Relaxed crystal structures

Zr3O (R-3c), relaxed in PBE:
{"group": "R-3c", "cell": {"a": 5.658, "c": 15.632}, "sites": [["Zr", "18e", 0.341, 0, 0.25], ["O", "6b", 0, 0, 0]]}

Zr2O3 (P-4m2), relaxed in PBE:
{"group": "P-4m2", "cell": {"a": 3.158, "c": 5.726}, "sites": [["Zr", "2g", 0, 0.5, 0.2526], ["O", "2g", 0, 0.5, 0.8633], ["O", "1c", 0.5, 0.5, 0.5]]}

Zr3O4 (I-43d), relaxed in PBE:
{"group": "I-43d", "cell": {"a": 6.777}, "sites": [["Zr", "12a", 0.375, 0, 0.25], ["O", "16c", 0.0777, 0.0777, 0.0777]]}

Zr2O3 (P42/nmc), relaxed in PBE:
{"group": "P4_2/nmc", "origin": 1, "cell": {"a": 3.158, "c": 11.452}, "sites": [["Zr", "4d", 0, 0.5, 0.1234], ["O", "4d", 0, 0.5, 0.3185], ["O", "2a", 0, 0, 0]]}
